Relaxed surfaces of PdTe5 (P2/m)

Miller indices refer to the conventional cell with roughly a = 5.2 Å, b = 4.2 Å, c = 8.1 Å, beta = 90.2°. A slab's termination, or an adsorbate's site, needn't be the most stable one. Unless it was free, the lattice is the bulk crystal's, which may come from another functional.

A (001) slab with C added as an adsorbate (1 C, 2 Pd and 10 Te atoms), relaxed in RPBE with the first 7 atoms held:
13
Lattice="5.3255 0 0 0 8.4186 0 0 0 22.675" pbc="T T F"
Te 5.056 2.105 6.366
Te 3.973 4.307 7.722
Te 3.973 8.321 7.722
Te 1.547 6.314 9.115
Te 1.612 2.105 9.163
Pd 0 0 10.087
Pd 0 4.209 10.087
Te 3.741 6.314 10.859
Te 3.734 2.105 11.152
Te 1.275 4.389 12.523
Te 1.275 8.239 12.523
C 2.346 6.314 12.595
Te 3.683 6.314 14.308

A (001) slab with C added as an adsorbate (1 C, 2 Pd and 10 Te atoms), relaxed in RPBE with the first 7 atoms held:
13
Lattice="5.3255 0 0 0 8.4186 0 0 0 22.675" pbc="T T F"
Te 5.056 2.105 6.366
Te 3.973 4.307 7.722
Te 3.973 8.321 7.722
Te 1.547 6.314 9.115
Te 1.612 2.105 9.163
Pd 0 0 10.087
Pd 0 4.209 10.087
Te 3.763 6.397 11.019
Te 3.726 2.084 11.157
Te 1.439 0.183 12.486
Te 1.073 3.591 12.57
C 2.728 6.971 12.747
Te 2.165 5.589 14.2

A (001) slab with O added as an adsorbate (1 O, 2 Pd and 10 Te atoms), relaxed in RPBE with the first 7 atoms held:
13
Lattice="5.3255 0 0 0 8.4186 0 0 0 22.675" pbc="T T F"
Te 5.056 2.105 6.366
Te 3.973 4.307 7.722
Te 3.973 8.321 7.722
Te 1.547 6.314 9.115
Te 1.612 2.105 9.163
Pd 0 0 10.087
Pd 0 4.209 10.087
Te 3.762 2.128 11.103
Te 3.691 6.372 11.063
Te 1.268 4.047 12.44
Te 1.441 8.365 12.421
O 0.276 2.66 13.234
Te 0.137 6.387 13.866

A (001) slab with O added as an adsorbate (1 O, 2 Pd and 10 Te atoms), relaxed in RPBE with the first 7 atoms held:
13
Lattice="5.3255 0 0 0 8.4186 0 0 0 22.675" pbc="T T F"
Te 5.056 2.105 6.366
Te 3.973 4.307 7.722
Te 3.973 8.321 7.722
Te 1.547 6.314 9.115
Te 1.612 2.105 9.163
Pd 0 0 10.087
Pd 0 4.209 10.087
Te 3.775 2.22 11.034
Te 3.726 6.326 11.014
Te 1.373 4.125 12.451
O 2.725 8.092 12.578
Te 0.88 0.078 12.675
Te 5.298 6.059 13.915

A (001) slab (2 Pd and 10 Te atoms), relaxed in RPBE with the first 7 atoms held:
12
Lattice="5.3255 0 0 0 8.4186 0 0 0 22.675" pbc="T T F"
Te 5.056 2.105 6.366
Te 3.973 4.307 7.722
Te 3.973 8.321 7.722
Te 1.547 6.314 9.115
Te 1.612 2.105 9.163
Pd 0 0 10.087
Pd 0 4.209 10.087
Te 3.716 6.315 11.014
Te 3.797 2.109 11.056
Te 1.364 0.08 12.449
Te 1.361 4.117 12.453
Te 0.259 6.31 13.815
